Relaxed point defects in Ca2LaTaO6 (P21)

Each is one defect in a periodic cell, named by the atoms that it adds and removes. Nearby atoms may have rearranged, and its site needn't be the most stable one. Unless it was free, the lattice is the bulk crystal's, which may come from another functional.

Ta in place of one O atom (Ca16La8O47Ta9, charge +7), loosely relaxed in r2SCAN:
80
Lattice="-11.3345 0 -0.0029 -5.6454 5.8894 8.1713 5.6454 5.8894 -8.1713" pbc="T T T"
O -0.136 6.994 -6.535
Ta -4.209 6.145 -6.358
Ta 1.463 5.953 -6.13
O -2.569 4.981 -5.846
O -3.196 7.682 -5.653
O 2.964 4.716 -5.524
O 2.492 7.454 -5.308
La -3.946 3.817 -4.352
O -4.795 5.972 -4.326
La 1.423 3.206 -4.219
O 0.741 5.58 -4.224
La -1.478 6.32 -4.163
La -7.183 6.273 -4.055
O -6.636 8.67 -3.972
O -0.822 8.628 -3.889
O -8.171 4.517 -2.669
O -2.415 4.622 -2.669
O -2.933 7.64 -2.46
O -8.81 7.769 -2.377
Ta -7.214 3.049 -2.063
Ta -1.37 2.967 -2.059
O -5.376 3.693 -2.05
Ca -4.335 5.863 -1.986
Ca 1.319 5.925 -1.953
Ta -7.11 8.785 -1.968
Ta -1.456 8.878 -1.934
O 0.257 3.875 -1.717
O -6.332 6.963 -1.693
O -5.339 9.507 -1.699
O 0.099 10.035 -1.653
O -0.44 7.337 -1.213
O -7.691 3.254 -0.28
O -2.147 3.274 -0.341
Ca -9.909 8.73 -0.275
Ca -1.538 5.519 -0.211
O -7.688 9.224 -0.184
O -2.298 9.466 -0.25
Ca -4.344 2.631 -0.117
Ca -10.011 2.795 0.046
Ca -1.131 11.584 0.023
O -9.145 0.553 0.067
Ca -7.047 5.681 0.064
O -3.651 6.183 0.098
Ca -4.332 8.347 0.096
Ca -7.002 11.502 0.109
O -9.266 6.418 0.243
O -3.27 0.614 0.424
O -5.374 4.305 1.25
O -5.102 10.218 1.292
O -11.393 1.319 1.39
O -11.235 4.684 1.394
O -10.831 10.29 1.523
O -5.927 6.977 1.651
Ta -4.362 5.817 1.843
Ca -1.551 2.903 1.854
Ca -7.021 2.96 1.934
Ta -9.804 5.821 1.913
Ca -6.986 8.933 1.885
Ca -1.431 8.963 1.863
O -2.862 4.623 2.364
O -8.342 4.809 2.367
O -3.127 7.47 2.414
O -9.529 7.497 2.858
O -4.716 5.709 3.889
La -13.236 5.918 3.942
O -10.689 5.496 3.992
O -11.883 8.222 4.083
O -6.669 8.576 4.127
La -9.918 3.059 4.242
La -4.183 3.195 4.182
La -7.005 6.1 4.18
Ta -10.526 7.137 4.899
O -8.214 4.507 5.399
O -14.179 7.685 5.454
O -13.852 4.527 5.633
O -8.848 7.641 5.566
Ca -15.564 5.97 6.203
O -6.264 7.078 6.387
O -11.463 6.829 6.504
Ca -9.562 5.153 7.033

Ta in place of one O atom (Ca16La8O47Ta9, charge -1), loosely relaxed in r2SCAN:
80
Lattice="-11.3345 0 -0.0029 -5.6454 5.8894 8.1713 5.6454 5.8894 -8.1713" pbc="T T T"
O -0.194 6.851 -6.535
O -6.047 6.789 -6.443
Ta 1.448 5.858 -6.216
Ta -4.166 6.088 -6.156
O 3.029 4.77 -5.658
O -2.575 4.798 -5.643
O 2.451 7.49 -5.537
O 0.87 5.593 -4.252
La -4.149 3.4 -4.174
O -4.724 5.899 -4.181
La -7.105 6.202 -4.174
La 1.56 3.232 -4.068
La -1.422 6.126 -4.071
O -0.88 8.604 -4
O -6.509 8.606 -3.939
O -8.112 4.52 -2.674
O -2.448 4.545 -2.619
O -3.02 1.872 -2.51
O -8.627 7.663 -2.524
O -3.093 7.807 -2.418
Ta -1.439 2.937 -1.971
Ta -7.027 2.957 -1.973
Ta -7.075 8.792 -1.952
Ta -1.426 8.804 -1.999
Ca -9.883 5.849 -1.943
Ca -4.198 5.898 -1.937
O -0.543 7.059 -1.717
O -0.491 1.181 -1.562
O 0.266 3.886 -1.642
O -5.44 4.016 -1.647
O 0.274 9.717 -1.622
O -5.47 9.888 -1.641
O -6.057 7.178 -1.48
O -6.127 1.315 -1.349
Ca -9.939 2.168 -0.541
O -2.101 3.319 -0.206
O -7.836 3.431 -0.197
O -7.734 9.122 -0.163
O -2.056 9.195 -0.197
Ca -4.3 2.632 -0.088
Ca -4.271 8.516 -0.132
Ca -1.282 5.685 0.024
O -9.226 0.132 0.144
Ca -6.916 5.658 0.052
Ca -9.978 8.563 0.115
Ca -6.987 11.392 0.088
Ca -1.286 11.434 0.097
O -3.472 0.387 0.203
O -9.274 6.184 0.196
O -3.537 6.242 0.223
Ta -9.426 4.227 1.107
O -11.506 7.206 1.35
O -5.203 4.189 1.442
O -5.091 10.058 1.443
O -11.337 4.645 1.632
O -5.849 6.898 1.713
O -9.509 2.316 1.835
O -10.756 10.091 1.781
Ca -7.013 2.799 1.932
Ca -1.394 2.918 1.913
Ta -4.233 5.83 1.98
Ca -6.977 8.867 1.986
Ca -1.385 8.865 1.998
Ta -10.039 6.232 2.276
O -2.746 4.674 2.611
O -3.143 7.417 2.685
O -8.68 7.602 2.741
O -4.88 5.568 3.953
La -4.147 3.159 4.112
La -9.862 3.253 4.121
O -10.555 5.747 4.134
La -12.884 6.123 4.111
La -7.114 6.216 4.066
O -6.387 8.59 4.248
O -12.121 8.543 4.289
O -8.062 4.582 5.517
O -13.787 4.51 5.571
O -14.319 7.652 5.711
Ca -4.26 5.693 6.159
Ca -9.867 5.905 6.27

Ta in place of one O atom (Ca16La8O47Ta9, charge -3, atomic moments summing to 1.2 μB), loosely relaxed in r2SCAN:
80
Lattice="-11.3345 0 -0.0029 -5.6454 5.8894 8.1713 5.6454 5.8894 -8.1713" pbc="T T T"
O -0.252 6.853 -6.497
O -5.999 6.848 -6.361
Ta 1.421 5.885 -6.203
Ta -4.277 5.953 -6.127
O 3.041 4.769 -5.733
O -2.644 4.868 -5.627
O 2.449 7.525 -5.577
O -3.182 7.491 -5.474
O 0.847 5.649 -4.241
La -7.183 6.221 -4.163
O -4.861 5.742 -4.145
La -1.478 6.288 -4.05
La 1.466 3.266 -4.039
O -0.903 8.712 -3.988
La -4.104 3.42 -3.939
O -6.508 8.641 -3.884
O -8.108 4.51 -2.724
O -8.59 7.633 -2.628
O -2.374 4.721 -2.475
O -8.809 1.888 -2.403
O -3.099 7.817 -2.416
O -3.104 2.054 -2.166
Ta -7.056 2.927 -2.01
Ta -1.465 8.911 -1.976
Ta -1.385 2.944 -1.881
Ca -9.86 5.913 -1.928
Ca -4.285 5.957 -1.936
O -0.518 7.145 -1.859
Ta -7.122 8.793 -1.908
O 0.288 3.981 -1.694
O -5.518 9.912 -1.661
O -5.453 3.997 -1.626
O -6.245 1.216 -1.455
O 0.181 9.803 -1.463
O -6.102 7.193 -1.418
O -0.5 1.321 -1.277
Ca -9.898 2.546 -0.272
Ca -1.477 5.767 -0.294
O -7.72 3.263 -0.242
O -2.149 9.144 -0.164
Ca -4.173 2.706 -0.064
O -1.997 3.495 -0.09
Ca -4.375 8.523 -0.08
O -7.69 9.231 -0.111
O -8.899 6.483 -0.007
Ca -6.877 5.536 0.073
Ca -7.062 11.473 0.092
O -9.297 0.327 0.217
O -3.532 0.393 0.213
Ca -1.338 11.385 0.237
O -3.628 6.277 0.255
Ca -9.879 8.525 0.285
O -11.416 6.911 1.076
Ta -9.831 5.332 1.371
O -5.155 4.192 1.461
O -5.128 10.076 1.513
O -10.54 3.547 1.629
O -10.902 10.148 1.642
O -5.878 6.957 1.721
Ca -7.058 2.895 1.893
Ca -12.683 3.065 2.013
O -7.983 4.866 2.015
Ca -1.382 8.658 1.971
Ca -7.03 8.909 2.021
Ta -4.287 5.864 2.069
O -8.894 7.926 2.621
O -2.81 4.689 2.716
O -3.21 7.457 2.731
Ta -10.591 6.694 3.158
La -7.428 6.208 3.811
O -5.006 5.595 3.976
La -4.203 3.188 4.138
La -9.927 3.364 4.094
O -12.06 8.449 4.218
O -6.523 8.575 4.326
La -13.084 6.082 4.411
O -8.073 4.64 5.564
O -14.028 4.394 5.727
Ca -4.434 5.844 6.222
Ca -9.915 5.95 6.251

Ta in place of one O atom (Ca16La8O47Ta9, charge +2, atomic moments summing to 0.7 μB), loosely relaxed in r2SCAN:
80
Lattice="-11.3345 0 -0.0029 -5.6454 5.8894 8.1713 5.6454 5.8894 -8.1713" pbc="T T T"
O -5.61 4.622 -6.382
O -0.214 6.913 -6.437
Ta 1.414 5.851 -6.2
Ta -4.403 6.301 -6.063
O -2.861 4.776 -5.849
O 2.89 4.671 -5.568
O -3.088 7.689 -5.554
O 2.561 7.373 -5.471
O 0.722 5.563 -4.26
O -4.844 5.878 -4.151
La -1.496 6.222 -4.158
La 1.468 3.158 -4.093
La -4.199 3.325 -4.12
La -7.235 6.045 -4.018
O -6.532 8.536 -3.894
O -0.667 8.65 -3.811
O -2.447 4.618 -2.697
O -8.185 4.48 -2.604
O -3.156 1.98 -2.505
O -2.984 7.817 -2.465
O -8.711 7.64 -2.423
Ca 1.326 5.707 -2.105
Ta -7.045 2.901 -1.992
Ta -1.462 2.952 -2.023
Ta -7.087 8.83 -2.008
Ca -4.216 5.941 -1.931
Ta -1.422 8.835 -1.915
O -5.476 4.06 -1.753
O 0.243 3.83 -1.665
O -5.521 9.929 -1.639
O -6.05 1.284 -1.515
O -0.502 7.084 -1.538
O -6.139 7.24 -1.37
O 0.362 9.852 -1.121
Ca -9.981 7.822 -0.402
Ca -4.319 2.665 -0.205
O -7.607 3.23 -0.165
O -2.104 3.334 -0.235
O -2.141 9.236 -0.177
O -7.956 9.324 -0.211
Ca -4.342 8.547 -0.076
Ca -6.935 5.512 0.027
Ca -6.756 11.492 -0.002
Ca -1.338 11.57 -0.045
Ca -9.863 3.128 0.115
Ca -1.359 5.578 0.109
O -9.256 5.772 0.15
O -3.556 0.398 0.208
O -3.528 6.314 0.191
Ta -9.678 10.276 0.526
O -11.288 1.449 1.141
O -5.099 4.206 1.415
O -5.232 10.125 1.397
O -11.419 6.989 1.501
O -5.874 6.903 1.671
O -10.96 4.25 1.761
Ca -1.444 2.926 1.929
Ta -4.228 5.887 1.943
Ca -7.075 8.833 1.916
Ca -1.421 8.807 1.926
Ca -6.927 3.008 2.019
Ta -9.887 5.891 2.036
O -8.312 4.745 2.55
O -2.619 4.786 2.484
O -8.829 7.482 2.56
O -3.157 7.46 2.649
O -4.845 5.594 3.907
O -10.47 5.693 3.977
La -7.124 6.23 4.037
La -4.043 3.219 4.056
La -9.83 3.318 4.117
La -12.813 6.168 4.069
O -12.101 8.574 4.206
O -6.531 8.653 4.157
O -13.847 4.516 5.488
O -8.003 4.584 5.589
O -14.26 7.662 5.638
Ca -4.303 5.981 6.108
Ca -9.825 5.916 6.199
O -6.324 7.038 6.356

Ta in place of one O atom (Ca16La8O47Ta9, charge +4, atomic moments summing to 0.7 μB), loosely relaxed in r2SCAN:
80
Lattice="-11.3345 0 -0.0029 -5.6454 5.8894 8.1713 5.6454 5.8894 -8.1713" pbc="T T T"
O -0.251 6.766 -6.354
Ta -4.347 5.756 -6.324
Ta 1.47 5.857 -6.171
O -2.608 4.991 -5.7
O 3.054 4.794 -5.609
O 2.497 7.458 -5.489
O -4.8 5.858 -4.354
La 1.475 3.256 -4.063
O 0.902 5.628 -4.145
La -1.338 6.168 -4.062
La -4.198 3.388 -3.988
La -7.202 6.185 -4.016
O -0.757 8.585 -3.951
O -6.571 8.573 -3.921
O -8.134 4.541 -2.583
O -2.454 4.588 -2.626
O -2.965 7.72 -2.621
O -3.123 1.941 -2.454
O -8.692 1.801 -2.433
O -8.713 7.698 -2.333
Ta -7.063 2.946 -2.008
Ta -1.465 2.978 -2.025
Ca -4.182 5.965 -1.989
Ta -1.412 8.807 -1.981
Ca -9.92 5.803 -1.875
Ta -7.105 8.833 -1.903
O 0.259 3.849 -1.705
O -5.46 4.064 -1.741
O -6.052 7.205 -1.565
O 0.215 9.808 -1.621
O -5.471 9.894 -1.63
O -0.483 7.119 -1.522
O -6.129 1.389 -1.293
Ca -10.225 2.086 -0.511
Ca -4.242 2.681 -0.206
O -2.016 3.283 -0.207
Ca -9.984 8.467 -0.154
O -2.129 9.2 -0.227
O -7.773 3.471 -0.127
Ca -6.739 5.648 -0.068
O -7.765 9.174 -0.138
Ca -1.441 11.465 -0.118
Ca -4.327 8.573 -0.011
O -9.171 0.216 0.133
Ca -1.396 5.587 0.095
Ca -6.965 11.454 0.138
O -3.59 0.385 0.216
O -3.605 6.313 0.176
O -9.142 5.96 0.393
Ta -9.192 4.053 1.129
O -11.491 1.004 1.348
O -5.106 4.213 1.364
O -11.575 7.078 1.469
O -10.797 9.994 1.548
O -11.049 4.42 1.606
O -5.1 10.04 1.604
O -5.921 6.861 1.753
Ca -1.402 2.872 1.939
Ca -1.474 8.87 1.943
Ca -6.712 2.851 1.989
Ta -4.233 5.872 1.953
Ca -7.051 8.876 1.988
O -9.055 2.428 2.152
Ta -10.087 6.284 2.275
O -2.621 4.785 2.454
O -3.182 7.474 2.659
O -8.834 7.62 2.714
O -4.791 5.553 3.932
O -10.572 5.742 4.031
La -4.073 3.157 4.137
La -12.998 6.169 4.093
La -7.015 6.214 4.14
O -6.508 8.609 4.205
La -9.96 3.229 4.314
O -12.13 8.543 4.283
O -13.782 4.507 5.535
O -8.117 4.573 5.513
Ca -15.545 5.7 6.161
Ca -9.938 5.94 6.257
O -6.206 7.034 6.423

Ta in place of one O atom (Ca16La8O47Ta9, charge +6, atomic moments summing to 0.8 μB), loosely relaxed in r2SCAN:
80
Lattice="-11.3345 0 -0.0029 -5.6454 5.8894 8.1713 5.6454 5.8894 -8.1713" pbc="T T T"
O -0.141 6.981 -6.546
Ta -4.202 6.154 -6.356
Ta 1.452 5.939 -6.132
O -2.586 4.982 -5.848
O -3.185 7.681 -5.653
O 2.965 4.722 -5.53
O 2.493 7.461 -5.329
La -4.095 3.805 -4.388
O -4.832 6.024 -4.33
La 1.429 3.221 -4.182
O 0.76 5.607 -4.205
La -1.489 6.274 -4.159
La -7.211 6.259 -4.034
O -6.643 8.666 -3.963
O -0.801 8.588 -3.887
O -8.144 4.482 -2.661
O -2.454 4.586 -2.695
O -2.949 7.639 -2.488
O -8.803 7.759 -2.378
Ta -7.169 2.975 -2.05
Ta -1.398 2.965 -2.051
O -5.349 3.704 -2.088
Ca -4.323 5.859 -1.987
Ta -7.112 8.79 -1.961
Ta -1.471 8.868 -1.95
Ca 1.327 5.922 -1.922
O 0.219 3.914 -1.714
O -6.307 6.987 -1.657
O -5.357 9.566 -1.709
O 0.079 10.029 -1.654
O -0.46 7.332 -1.204
O -7.668 3.258 -0.276
O -2.154 3.285 -0.319
Ca -9.913 8.737 -0.283
O -2.33 9.473 -0.277
Ca -1.515 5.5 -0.183
O -7.682 9.216 -0.173
Ca -4.345 2.614 -0.132
Ca -10.013 2.78 -0.011
Ca -1.136 11.583 0.033
O -9.141 0.536 0.065
Ca -7.053 5.669 0.072
O -3.631 6.214 0.099
Ca -4.383 8.373 0.091
Ca -6.993 11.5 0.091
O -9.275 6.481 0.272
O -3.285 0.589 0.424
O -5.335 4.295 1.254
O -11.14 4.612 1.317
O -5.137 10.202 1.346
O -11.389 1.323 1.377
O -10.852 10.289 1.516
O -5.932 6.964 1.654
Ta -4.341 5.832 1.847
Ca -7 2.948 1.934
Ca -1.525 2.919 1.863
Ta -9.776 5.799 1.945
Ca -7.055 8.898 1.929
Ca -1.466 8.953 1.859
O -8.302 4.792 2.338
O -2.812 4.67 2.362
O -3.158 7.486 2.434
O -9.309 7.454 2.928
O -10.734 5.55 3.836
O -4.729 5.682 3.885
La -13.214 5.964 3.991
O -11.939 8.189 4.03
La -9.936 3.069 4.215
La -4.173 3.194 4.169
La -7.012 6.123 4.164
O -6.626 8.56 4.154
Ta -10.438 7.184 4.888
O -8.217 4.484 5.347
O -14.232 7.688 5.49
O -13.867 4.516 5.65
O -8.786 7.536 5.721
Ca -15.577 5.954 6.204
O -6.215 7.105 6.427
O -11.583 6.988 6.495
Ca -9.554 5.211 6.959

Ta in place of one O atom (Ca16La8O47Ta9, charge -2, atomic moments summing to 0.6 μB), loosely relaxed in r2SCAN:
80
Lattice="-11.3345 0 -0.0029 -5.6454 5.8894 8.1713 5.6454 5.8894 -8.1713" pbc="T T T"
O -0.257 6.854 -6.49
O -5.991 6.851 -6.37
Ta 1.406 5.867 -6.201
Ta -4.28 5.937 -6.138
O 3.032 4.754 -5.727
O -2.663 4.85 -5.605
O 2.442 7.503 -5.555
O -3.199 7.507 -5.498
O 0.839 5.619 -4.243
La -7.193 6.203 -4.162
O -4.866 5.753 -4.147
La -1.468 6.277 -4.058
La 1.488 3.226 -4.039
O -0.9 8.699 -3.988
La -4.073 3.442 -3.925
O -6.514 8.681 -3.901
O -8.122 4.504 -2.722
O -8.611 7.674 -2.617
O -2.382 4.724 -2.476
O -8.763 1.846 -2.41
O -3.106 7.822 -2.424
O -3.085 2.038 -2.185
Ta -7.057 2.928 -1.997
Ca -9.867 5.909 -1.958
Ta -1.448 8.901 -1.979
Ta -1.379 2.945 -1.876
Ca -4.297 5.966 -1.931
Ta -7.135 8.802 -1.912
O -0.525 7.136 -1.841
O 0.29 3.982 -1.656
O -5.542 9.948 -1.686
O -5.458 4.01 -1.618
O 0.197 9.802 -1.499
O -6.194 1.247 -1.438
O -6.113 7.221 -1.422
O -0.488 1.32 -1.289
Ca -9.901 2.527 -0.253
Ca -1.507 5.753 -0.291
O -7.74 3.283 -0.236
O -2.124 9.135 -0.166
Ca -4.206 2.7 -0.067
O -2.029 3.486 -0.106
Ca -4.365 8.541 -0.087
O -7.735 9.241 -0.134
O -8.93 6.451 -0.01
Ca -6.877 5.548 0.099
Ca -7.05 11.482 0.071
O -9.29 0.319 0.218
O -3.524 0.389 0.225
O -3.645 6.293 0.246
Ca -9.917 8.514 0.241
Ca -1.335 11.381 0.235
O -11.398 6.844 1.101
Ta -9.853 5.391 1.423
O -5.15 4.2 1.491
O -5.16 10.074 1.493
O -10.616 3.648 1.57
O -10.901 10.137 1.63
O -5.881 6.957 1.739
Ca -7.052 2.908 1.896
Ca -1.388 3.014 1.984
Ca -1.382 8.655 1.983
Ca -7.068 8.888 2.008
O -8.036 4.877 2.067
Ta -4.257 5.887 2.076
O -8.945 7.83 2.616
O -2.764 4.704 2.676
O -3.187 7.456 2.724
Ta -10.665 6.745 3.29
La -7.402 6.219 3.852
O -4.99 5.612 3.975
La -4.2 3.223 4.108
La -9.9 3.312 4.104
O -12.045 8.5 4.246
O -6.531 8.59 4.326
La -12.82 5.963 4.371
O -8.086 4.621 5.549
O -13.996 4.471 5.673
Ca -4.402 5.852 6.214
Ca -9.876 5.946 6.271

Ta in place of one O atom (Ca16La8O47Ta9, charge -4, atomic moments summing to 0.6 μB), loosely relaxed in r2SCAN:
80
Lattice="-11.3345 0 -0.0029 -5.6454 5.8894 8.1713 5.6454 5.8894 -8.1713" pbc="T T T"
O -0.245 6.865 -6.485
O -5.997 6.859 -6.363
Ta 1.429 5.885 -6.202
Ta -4.279 5.951 -6.123
O 3.045 4.768 -5.735
O -2.629 4.873 -5.653
O 2.456 7.528 -5.578
O -3.186 7.493 -5.469
O 0.849 5.65 -4.242
O -4.858 5.718 -4.15
La -7.176 6.216 -4.161
La -1.482 6.288 -4.052
La 1.465 3.265 -4.03
La -4.092 3.365 -3.952
O -0.914 8.713 -3.992
O -6.493 8.63 -3.888
O -8.105 4.504 -2.731
O -8.582 7.614 -2.643
O -2.365 4.725 -2.474
O -8.823 1.886 -2.392
O -3.104 7.809 -2.408
O -3.099 2.065 -2.112
Ta -7.054 2.915 -2.013
Ta -1.468 8.91 -1.975
Ta -1.381 2.95 -1.877
Ca -9.861 5.912 -1.913
Ca -4.289 5.938 -1.944
O -0.519 7.142 -1.89
Ta -7.114 8.79 -1.921
O 0.306 3.973 -1.707
O -5.501 9.899 -1.667
O -5.449 3.99 -1.617
O 0.177 9.803 -1.461
O -6.25 1.212 -1.432
O -6.105 7.177 -1.428
O -0.494 1.325 -1.275
Ca -9.899 2.549 -0.269
Ca -1.481 5.788 -0.301
O -7.728 3.264 -0.24
O -2.152 9.131 -0.159
Ca -4.155 2.724 -0.055
O -1.97 3.519 -0.077
Ca -4.377 8.504 -0.083
O -7.667 9.237 -0.12
O -8.889 6.477 -0.007
Ca -6.887 5.525 0.081
Ca -7.06 11.477 0.112
O -9.295 0.328 0.215
O -3.524 0.397 0.217
Ca -1.328 11.377 0.239
O -3.635 6.262 0.257
Ca -9.845 8.527 0.329
O -11.384 6.943 1.014
Ta -9.889 5.369 1.38
O -5.171 4.191 1.466
O -5.126 10.084 1.499
O -10.529 3.567 1.632
O -10.914 10.164 1.626
O -5.88 6.961 1.708
Ca -7.074 2.908 1.894
Ca -12.67 3.082 2.023
O -8.023 4.868 2.022
Ca -12.696 8.629 1.97
Ca -7.016 8.909 2.012
Ta -4.297 5.862 2.086
O -8.898 7.924 2.541
O -2.827 4.674 2.72
O -3.225 7.464 2.723
Ta -10.631 6.693 3.244
La -7.488 6.242 3.795
O -5.02 5.595 3.973
La -4.208 3.18 4.138
La -9.915 3.396 4.107
O -12.061 8.443 4.217
O -6.535 8.587 4.315
La -13.059 6.071 4.413
O -8.069 4.641 5.575
O -14.046 4.36 5.716
Ca -4.427 5.844 6.21
Ca -9.917 5.967 6.246

Ta in place of one Ca atom (Ca15La8O48Ta9, charge +3), loosely relaxed in r2SCAN:
80
Lattice="-11.3345 0 -0.0029 -5.6454 5.8894 8.1713 5.6454 5.8894 -8.1713" pbc="T T T"
O -5.931 6.891 -6.479
O -0.228 6.856 -6.394
Ta -4.267 5.913 -6.212
Ta 1.47 5.922 -6.222
O -2.647 4.815 -5.704
O 2.984 4.781 -5.582
O -3.222 7.526 -5.54
O 2.463 7.482 -5.502
O -4.835 5.648 -4.221
La 1.508 3.218 -4.128
La -4.199 3.295 -4.129
La -7.13 6.16 -4.064
La -1.522 6.215 -4.116
O -0.809 8.629 -3.959
O 0.9 5.739 -3.949
O -6.537 8.54 -3.912
O -2.477 4.567 -2.655
O -8.693 1.864 -2.52
O -2.998 1.867 -2.502
O -2.942 7.715 -2.518
O -8.382 4.727 -2.426
O -8.844 7.538 -2.389
Ta -1.451 2.958 -2.008
Ca -4.259 5.902 -1.955
Ta 1.375 5.924 -1.996
Ta -1.432 8.928 -2.044
Ta -7.07 2.863 -1.925
Ta -7.034 8.839 -1.94
O -5.507 3.998 -1.667
O 0.242 4.242 -1.671
O -0.25 7.034 -1.667
O -6.228 7.101 -1.558
O -5.423 9.806 -1.628
O 0.248 9.828 -1.649
O -6.14 1.258 -1.457
O -0.387 1.4 -1.458
O -7.77 3.285 -0.188
O -2.064 3.354 -0.216
O -7.766 9.193 -0.193
O -2.04 9.17 -0.218
Ca -10.003 2.69 -0.097
Ca -4.279 2.715 -0.099
O -9.453 6.082 -0.055
Ca -7.087 5.566 0.016
Ca -1.339 5.604 0
Ca -9.984 8.544 0.004
Ca -1.266 11.503 0.046
Ca -4.252 8.538 0.051
O -9.251 0.398 0.183
O -3.55 0.357 0.192
O -3.566 6.262 0.176
Ca -7.056 11.486 0.166
O -5.158 4.171 1.485
O -10.846 10.105 1.535
O -10.849 4.163 1.554
O -11.568 6.908 1.6
O -5.906 6.878 1.657
O -5.137 10.091 1.651
Ca -7.063 2.941 1.948
Ca -1.426 2.927 1.949
Ta -4.254 5.854 1.933
Ca -7.064 8.844 1.948
Ta -9.974 5.864 1.988
Ca -1.402 8.843 1.955
O -8.292 4.847 2.397
O -8.917 7.522 2.447
O -2.646 4.781 2.506
O -3.201 7.497 2.59
O -10.517 5.65 3.897
O -4.846 5.635 3.927
La -7.114 6.208 3.947
La -12.898 6.193 4.02
La -9.865 3.19 4.057
La -4.152 3.249 4.111
O -6.446 8.609 4.23
O -12.197 8.68 4.259
O -13.79 4.49 5.517
O -8.081 4.581 5.522
Ca -15.561 5.888 6.205
Ca -9.898 5.881 6.194

Ta in place of one Ca atom (Ca15La8O48Ta9, charge +2, atomic moments summing to 0.8 μB), loosely relaxed in r2SCAN:
80
Lattice="-11.3345 0 -0.0029 -5.6454 5.8894 8.1713 5.6454 5.8894 -8.1713" pbc="T T T"
O -5.937 6.884 -6.483
O -0.239 6.861 -6.415
Ta -4.273 5.901 -6.214
Ta 1.45 5.915 -6.191
O -2.648 4.813 -5.701
O 2.99 4.78 -5.585
O -3.23 7.525 -5.545
O 2.466 7.494 -5.511
O -4.846 5.637 -4.228
La -4.183 3.274 -4.103
La 1.479 3.254 -4.104
La -7.147 6.175 -4.062
La -1.517 6.221 -4.118
O 0.878 5.737 -4.04
O -0.817 8.639 -3.964
O -6.53 8.557 -3.927
O -2.473 4.569 -2.653
O -8.696 1.876 -2.518
O -3.01 1.867 -2.49
O -2.945 7.714 -2.521
O -8.347 4.739 -2.407
O -8.795 7.624 -2.352
Ta -1.425 2.972 -1.993
Ca -4.257 5.9 -1.956
Ta 1.382 5.918 -2.012
Ta -1.427 8.913 -2.041
Ta -7.07 2.874 -1.927
Ta -7.063 8.829 -1.948
O -5.498 3.995 -1.659
O 0.215 4.175 -1.71
O -0.27 7.029 -1.7
O 0.25 9.827 -1.655
O -6.213 7.101 -1.573
O -5.421 9.8 -1.641
O -6.145 1.264 -1.456
O -0.397 1.382 -1.454
O -7.768 3.286 -0.183
O -2.077 3.356 -0.204
O -7.742 9.223 -0.178
O -2.037 9.151 -0.214
Ca -9.999 2.687 -0.08
Ca -4.276 2.693 -0.099
Ca -7.083 5.569 0.007
Ca -1.327 5.603 -0.017
O -9.435 6.089 0.004
Ca -9.945 8.53 -0.046
Ca -4.265 8.544 0.033
Ca -1.287 11.497 0.047
O -9.252 0.398 0.181
O -3.554 0.352 0.209
O -3.555 6.265 0.178
Ca -7.053 11.483 0.155
O -5.154 4.173 1.484
O -10.837 10.097 1.509
O -10.841 4.147 1.573
O -11.589 6.885 1.626
O -5.91 6.875 1.639
O -5.139 10.081 1.632
Ca -7.062 2.947 1.949
Ca -1.425 2.932 1.948
Ta -4.256 5.864 1.937
Ta -9.958 5.87 1.955
Ca -7.062 8.839 1.951
Ca -1.399 8.842 1.961
O -8.29 4.845 2.413
O -2.653 4.783 2.519
O -8.918 7.528 2.474
O -3.213 7.503 2.605
O -10.508 5.648 3.907
O -4.859 5.634 3.926
La -12.869 6.194 4.016
La -7.136 6.214 3.975
La -9.87 3.211 4.057
La -4.15 3.244 4.113
O -6.467 8.571 4.212
O -12.186 8.674 4.262
O -13.788 4.51 5.517
O -8.078 4.58 5.549
Ca -15.561 5.894 6.202
Ca -9.905 5.88 6.206

Ta in place of one La atom (Ca16La7O48Ta9, charge +2), loosely relaxed in r2SCAN:
80
Lattice="-11.3345 0 -0.0029 -5.6454 5.8894 8.1713 5.6454 5.8894 -8.1713" pbc="T T T"
O -0.212 6.864 -6.469
Ta -4.294 5.943 -6.311
Ta 1.405 5.886 -6.168
O -2.822 4.776 -5.532
O 3.212 4.982 -5.467
O -3.275 7.436 -5.424
O 2.661 7.383 -5.362
O -5.571 5.706 -4.297
O 0.826 5.627 -4.223
La 1.413 3.21 -4.081
La -4.208 3.257 -4.078
Ta -7.402 6.244 -4.098
La -1.498 6.18 -4.048
O -0.854 8.58 -3.955
O -6.435 8.196 -3.929
O -7.883 4.892 -2.789
O -8.501 7.499 -2.694
O -2.535 4.579 -2.619
O -3.063 1.878 -2.5
O -8.722 1.953 -2.474
O -3.062 7.762 -2.447
Ta -7.03 2.924 -1.973
Ta -1.438 2.96 -2.006
Ca -4.385 5.925 -2.022
Ta -7.061 8.756 -1.955
Ta -1.402 8.832 -1.969
Ca -9.91 5.867 -1.926
O 0.242 3.945 -1.768
O -0.492 1.245 -1.664
O -5.402 3.935 -1.683
O 0.286 9.796 -1.702
O -5.471 9.855 -1.729
O -0.498 7.118 -1.548
O -6.158 1.292 -1.448
O -6.084 7.234 -1.243
O -7.809 3.426 -0.269
O -2.021 3.298 -0.197
O -7.833 9.216 -0.24
O -2.043 9.221 -0.174
Ca -10.039 2.652 -0.14
Ca -4.247 2.715 -0.106
Ca -4.256 8.482 -0.117
Ca -10.072 8.538 0.038
Ca -6.949 11.445 -0.01
Ca -1.333 11.53 -0.037
Ca -7.045 5.619 0.135
Ca -1.391 5.616 0.079
O -9.095 0.359 0.187
O -3.546 0.414 0.247
O -3.638 6.197 0.161
O -9.241 6.315 0.196
O -11.397 1.182 1.302
O -10.899 10.184 1.442
O -10.857 4.244 1.465
O -5.169 4.137 1.561
O -4.988 10.037 1.575
O -11.555 6.965 1.661
O -5.921 6.868 1.766
Ca -7.122 2.911 1.923
Ca -7.114 8.833 1.929
Ca -12.674 2.918 1.966
Ta -9.93 5.897 1.965
Ta -4.257 5.864 1.965
Ca -1.417 8.91 2.008
O -8.316 4.798 2.491
O -2.624 4.767 2.465
O -8.889 7.53 2.643
O -3.208 7.498 2.596
O -10.548 5.624 3.937
O -4.792 5.614 3.962
La -12.85 6.194 4
La -4.178 3.241 4.096
La -9.808 3.269 4.129
La -7.117 6.2 4.06
O -6.52 8.645 4.17
O -12.157 8.534 4.258
O -13.761 4.446 5.449
O -8.09 4.579 5.573
Ca -15.525 5.865 6.197
Ca -9.887 5.905 6.208
